Relaxed surfaces of LiSiB (F-43m)

Miller indices refer to the conventional cell with roughly a = 4.9 Å. A slab's termination, or an adsorbate's site, needn't be the most stable one. Unless it was free, the lattice is the bulk crystal's, which may come from another functional.

A (111) slab (5 B, 5 Li and 5 Si atoms), relaxed in r2SCAN with the first 5 atoms held:
15
Lattice="3.5304 0 0 -1.7652 3.0574 0 0 0 27.0316" pbc="T T F"
Li 0 2.038 11.354
Si 0 0 12.795
B 0 2.038 13.516
Li 1.765 1.019 14.236
Si 0 2.038 15.678
Si 0 2.038 7.119
B 1.765 1.019 7.6
Li 0 0 8.455
Si 1.765 1.019 9.905
B 0 0 10.602
B 1.765 1.019 16.357
Li 0 0 17.134
Si 1.765 1.019 18.72
B 0 0 19.24
Li 0 2.038 20.394

A (110) slab (9 B, 9 Li and 9 Si atoms), relaxed in r2SCAN:
27
Lattice="3.5304 0 0 0 4.9928 0 0 0 28.1817" pbc="T T F"
Li 0 4.912 6.489
B 1.765 1.346 7.149
Si 0 2.278 7.31
Si 1.765 0.013 8.693
B 0 3.807 8.719
Li 1.765 2.578 8.921
Li 0 4.983 10.507
B 1.765 1.249 10.576
Si 0 2.477 10.587
Si 1.765 0.017 12.314
Li 1.765 2.519 12.34
B 0 3.764 12.322
Li 0 0.011 14.091
B 1.765 1.258 14.091
Si 0 2.503 14.091
Li 1.765 2.519 15.841
Si 1.765 0.017 15.867
B 0 3.764 15.86
B 1.765 1.249 17.606
Si 0 2.477 17.594
Li 0 4.983 17.675
Li 1.765 2.578 19.261
Si 1.765 0.013 19.489
B 0 3.807 19.463
Si 0 2.278 20.872
B 1.765 1.346 21.032
Li 0 4.912 21.692

A (331) slab (10 B, 10 Li and 10 Si atoms), relaxed in r2SCAN with the first 12 atoms held:
30
Lattice="3.5304 0 0 1.7652 7.6944 0 0 0 24.9415" pbc="T T F"
Si 3.53 3.24 10.466
B 1.765 2.025 10.753
Li 3.53 0.81 11.039
Si 1.765 6.075 11.612
B 3.53 4.86 11.898
Li 1.765 3.645 12.184
Si 1.765 1.215 12.757
B 0 0 13.043
Li 3.53 6.479 13.33
Si 3.53 4.05 13.903
B 1.765 2.835 14.189
Li 3.53 1.62 14.475
Li 1.766 7.539 6.886
B 1.766 1.367 7.398
Si 3.531 2.317 7.35
Si 1.766 5.278 8.196
B 3.531 4.16 8.326
Li 1.765 2.973 8.838
Si 1.765 0.396 9.218
B 1.765 6.911 9.528
Li 3.531 5.69 9.89
Si 1.765 6.931 15.158
B 3.53 5.73 15.38
Li 1.765 4.499 15.49
Si 1.765 1.904 16.288
B 3.53 0.811 16.45
Si 3.53 4.516 17.135
Li 3.53 7.242 17.265
B 1.765 3.635 17.444
Li 3.529 2.204 18.248

A (311) slab (20 B, 20 Li and 20 Si atoms), relaxed in r2SCAN with the first 26 atoms held:
60
Lattice="6.1149 0 0 2.0383 6.7603 0 0 0 29.1138" pbc="T T F"
Li 4.077 0.615 11.546
Li 5.096 3.995 11.546
B 2.038 1.229 11.922
B 3.057 4.609 11.922
Si 6.115 1.844 12.299
Si 7.134 5.224 12.299
Li 2.038 3.073 13.052
Li 3.057 6.453 13.052
B 5.096 0.307 13.428
B 6.115 3.687 13.428
Si 3.057 0.922 13.804
Si 4.077 4.302 13.804
Li 5.096 2.151 14.557
Li 6.115 5.531 14.557
B 3.057 2.766 14.933
B 4.077 6.146 14.933
Si 0 0 15.31
Si 1.019 3.38 15.31
Li 2.038 1.229 16.062
Li 3.057 4.609 16.062
B 6.115 1.844 16.439
B 7.134 5.224 16.439
Si 4.077 2.458 16.815
Si 5.096 5.838 16.815
Li 5.096 0.307 17.568
Li 6.115 3.687 17.568
Li 7.249 5.544 6.611
Li 4.392 2.326 7.414
B 5.586 6.646 7.526
B 5.19 4.88 7.555
Si 2.02 1.122 7.828
Si 3.211 4.639 7.805
B 2.636 6.531 8.423
B 2.087 3.057 8.749
Si 4.878 0.288 9.138
Si 6.13 3.769 9.109
Li 4.63 5.95 9.073
Li 0.946 1.455 9.965
Li 2.079 4.995 9.974
B 5.026 2.179 10.216
B 6.114 5.528 10.471
Si 3.074 2.759 10.664
Si 4.151 6.125 11.102
B 3.048 0.921 17.914
B 4.076 4.305 17.922
Si 1.004 1.537 18.384
Si 2.028 4.914 18.378
Li 3.033 2.755 18.93
Li 4.045 6.17 18.94
B 1.03 3.39 19.464
B 8.105 6.751 19.474
Si 4.084 0.573 19.878
Si 5.191 3.984 19.926
B 4.048 2.484 20.742
B 4.983 5.84 20.78
Li 6.232 1.799 20.963
Si 2.38 3.459 21.113
Si 3.04 5.89 21.088
Li 6.7 5.01 21.944
Li 2.812 0.994 22.102
